Relaxed structures: Pm-3m TbZn(100) on Fm-3m YP(100)

5 cells of TbZn(100) on 4 of YP(100), with [02-1] along [011]; the film is strained by +1.1% and +1.1% in the plane and −1.0% along its normal. The learned potential PET-MAD placed the film on the substrate, for up to three pairs of terminations. DFT then relaxed up to 6 Å on each side of the interface, with the rest of the substrate held and the rest of the film rigid, and the same atoms of each slab alone.

The interface (20 P, 20 Tb, 20 Y and 20 Zn atoms), relaxed in r2SCAN+rVV10:
80
Lattice="8.018 0 0 0 8.018 0 0 0 40.32" pbc="T T F"
P 2.005 2.008 7.072
P 6.014 2.008 7.072
P 2.005 6.017 7.072
P 6.014 6.017 7.072
Y -0.001 0.004 7.19
Y 4.008 0.004 7.19
Y -0.001 4.013 7.19
Y 4.008 4.013 7.19
P 4.006 0.002 9.944
P 8.015 0.002 9.944
Y 2.004 2.006 9.918
Y 6.013 2.006 9.918
P 4.006 4.011 9.944
P 8.015 4.011 9.944
Y 2.004 6.015 9.918
Y 6.013 6.015 9.918
Y 0 0 12.763
Y 4.009 0 12.763
P 2.005 2.005 12.763
P 6.013 2.005 12.763
Y 0 4.009 12.763
Y 4.009 4.009 12.763
P 2.005 6.013 12.763
P 6.013 6.013 12.763
Y 6.014 2.005 15.501
Y 2.005 6.014 15.547
P 4.019 0.016 15.61
P 8.003 0.011 15.61
Y 2.005 2.005 15.588
P 4.025 3.999 15.61
P 8.008 3.994 15.61
Y 6.014 6.014 15.588
Y 3.937 0.01 18.302
Y 0.074 4.001 18.302
Y 4.019 4.082 18.302
Y 8.01 7.946 18.303
P 2.006 6.014 18.386
P 2.005 2.005 18.667
P 6.014 6.015 18.667
P 6.014 2.006 19.255
Tb 2.009 6.015 21.148
Tb 0.409 1.532 21.233
Tb 3.603 2.48 21.233
Tb 6.489 4.42 21.232
Tb 5.541 7.612 21.233
Zn 2.804 0.265 22.886
Zn 1.207 3.749 22.884
Zn 4.275 5.217 22.886
Zn 7.759 6.815 22.884
Zn 6.016 2.008 23.071
Tb 0.429 1.203 24.663
Tb 3.584 2.811 24.663
Tb 6.821 4.439 24.663
Tb 5.212 7.594 24.663
Tb 2.007 6.016 24.763
Zn 2.809 0.404 26.385
Zn 6.016 2.007 26.385
Zn 1.205 3.611 26.385
Zn 4.412 5.215 26.385
Zn 7.62 6.818 26.385
Tb 0.403 1.206 28.141
Tb 3.611 2.809 28.141
Tb 6.818 4.413 28.141
Tb 2.007 6.016 28.141
Tb 5.214 7.62 28.141
Zn 2.812 0.405 29.884
Zn 6.019 2.009 29.884
Zn 1.208 3.612 29.884
Zn 4.416 5.216 29.884
Zn 7.623 6.819 29.884
Tb 0.402 1.2 31.666
Tb 3.61 2.804 31.666
Tb 6.817 4.407 31.666
Tb 2.006 6.011 31.666
Tb 5.213 7.614 31.666
Zn 2.81 0.399 33.233
Zn 6.018 2.003 33.233
Zn 1.207 3.607 33.233
Zn 4.414 5.21 33.233
Zn 7.621 6.814 33.233

The strained slab of Pm-3m TbZn(100) alone (20 Tb and 20 Zn atoms), relaxed in r2SCAN+rVV10:
40
Lattice="8.018 0 0 0 8.018 0 0 0 25.6" pbc="T T F"
Tb 0.406 1.213 6.912
Tb 3.611 2.815 6.912
Tb 6.819 4.42 6.911
Tb 2.009 6.023 6.909
Tb 5.216 7.626 6.911
Zn 2.811 0.409 8.459
Zn 6.018 2.014 8.457
Zn 1.206 3.619 8.459
Zn 4.413 5.221 8.458
Zn 7.622 6.825 8.458
Tb 0.405 1.213 10.251
Tb 3.612 2.814 10.251
Tb 6.818 4.419 10.251
Tb 2.008 6.023 10.251
Tb 5.217 7.627 10.251
Zn 2.81 0.41 11.975
Zn 6.017 2.014 11.975
Zn 1.206 3.617 11.975
Zn 4.413 5.221 11.975
Zn 7.621 6.825 11.975
Tb 0.404 1.212 13.73
Tb 3.612 2.816 13.73
Tb 6.819 4.419 13.73
Tb 2.008 6.023 13.73
Tb 5.215 7.626 13.73
Zn 2.813 0.411 15.474
Zn 6.02 2.015 15.474
Zn 1.21 3.619 15.474
Zn 4.417 5.222 15.474
Zn 7.624 6.826 15.474
Tb 0.403 1.206 17.255
Tb 3.611 2.81 17.255
Tb 6.818 4.414 17.255
Tb 2.007 6.017 17.255
Tb 5.214 7.621 17.255
Zn 2.811 0.406 18.822
Zn 6.019 2.009 18.822
Zn 1.208 3.613 18.822
Zn 4.415 5.217 18.822
Zn 7.622 6.82 18.822

The interface (20 P, 20 Tb, 20 Y and 20 Zn atoms), relaxed in r2SCAN+rVV10:
80
Lattice="8.018 0 0 0 8.018 0 0 0 40.32" pbc="T T F"
P 2.005 2.008 7.315
P 6.014 2.008 7.315
P 2.005 6.017 7.315
P 6.014 6.017 7.315
Y -0.001 0.004 7.433
Y 4.008 0.004 7.433
Y -0.001 4.013 7.433
Y 4.008 4.013 7.433
P 4.006 0.002 10.187
P 8.015 0.002 10.187
Y 2.004 2.006 10.161
Y 6.013 2.006 10.161
P 4.006 4.011 10.187
P 8.015 4.011 10.187
Y 2.004 6.015 10.161
Y 6.013 6.015 10.161
Y 0 0 13.006
Y 4.009 0 13.006
P 2.005 2.005 13.006
P 6.013 2.005 13.006
Y 0 4.009 13.006
Y 4.009 4.009 13.006
P 2.005 6.013 13.006
P 6.013 6.013 13.006
P 0.002 0.005 15.847
P 4.016 0.009 15.829
Y 2.001 2.015 15.786
Y 6.024 2.017 15.815
P 4.015 4.027 15.845
Y 2.006 6.026 15.812
P 8.015 4.022 15.856
Y 6.022 6.02 15.854
P 2.026 2.032 18.541
Y 4.069 0.074 18.555
Y 8.004 3.98 18.621
Y 3.962 4.056 18.579
Y 0.06 7.99 18.599
P 6.019 2.021 18.805
P 2.025 6.03 18.812
P 6.016 6.031 18.751
Zn 1.769 2.024 20.846
Zn 5.628 3.391 20.9
Zn 6.967 1.136 21.046
Zn 0.82 5.622 20.98
Zn 3.056 6.983 21.003
Tb 5.983 6.242 21.655
Tb 4.343 1.287 22.552
Tb 3.051 4.539 22.627
Tb 7.777 3.317 22.811
Tb 1.012 7.919 22.791
Zn 6.697 0.667 24.347
Zn 3.721 7.009 24.347
Zn 5.289 3.866 24.43
Zn 2.127 2.303 24.48
Zn 0.495 5.541 24.499
Tb 4.473 1.474 26.097
Tb 7.68 3.077 26.097
Tb 2.87 4.681 26.097
Tb 6.077 6.285 26.097
Tb 1.266 7.888 26.097
Zn 6.879 0.672 27.853
Zn 2.068 2.276 27.853
Zn 5.275 3.879 27.853
Zn 0.464 5.483 27.853
Zn 3.671 7.086 27.853
Tb 4.474 1.473 29.601
Tb 7.681 3.076 29.601
Tb 2.87 4.68 29.601
Tb 6.078 6.284 29.601
Tb 1.267 7.887 29.601
Zn 6.879 0.67 31.429
Zn 2.068 2.274 31.429
Zn 5.276 3.877 31.429
Zn 0.465 5.481 31.429
Zn 3.672 7.085 31.429
Tb 4.473 1.467 33.038
Tb 7.68 3.07 33.038
Tb 2.87 4.674 33.038
Tb 6.077 6.278 33.038
Tb 1.266 7.881 33.038

The strained slab of Pm-3m TbZn(100) alone (20 Tb and 20 Zn atoms), relaxed in r2SCAN+rVV10:
40
Lattice="8.018 0 0 0 8.018 0 0 0 25.6" pbc="T T F"
Zn 6.888 0.692 6.758
Zn 2.073 2.294 6.756
Zn 5.279 3.905 6.756
Zn 0.467 5.514 6.757
Zn 3.673 7.11 6.758
Tb 4.48 1.498 8.39
Tb 7.685 3.102 8.389
Tb 2.872 4.703 8.389
Tb 6.08 6.308 8.392
Tb 1.271 7.912 8.393
Zn 6.883 0.698 10.171
Zn 2.074 2.302 10.171
Zn 5.279 3.905 10.171
Zn 0.47 5.508 10.171
Zn 3.676 7.112 10.171
Tb 4.478 1.5 11.883
Tb 7.685 3.104 11.883
Tb 2.874 4.707 11.883
Tb 6.081 6.311 11.883
Tb 1.27 7.915 11.883
Zn 6.883 0.698 13.639
Zn 2.072 2.302 13.639
Zn 5.279 3.906 13.639
Zn 0.469 5.509 13.639
Zn 3.676 7.113 13.639
Tb 4.479 1.499 15.387
Tb 7.686 3.103 15.387
Tb 2.875 4.707 15.387
Tb 6.082 6.31 15.387
Tb 1.271 7.914 15.387
Zn 6.884 0.697 17.215
Zn 2.073 2.3 17.215
Zn 5.28 3.904 17.215
Zn 0.469 5.508 17.215
Zn 3.677 7.111 17.215
Tb 4.478 1.493 18.824
Tb 7.685 3.097 18.824
Tb 2.874 4.7 18.824
Tb 6.081 6.304 18.824
Tb 1.27 7.908 18.824
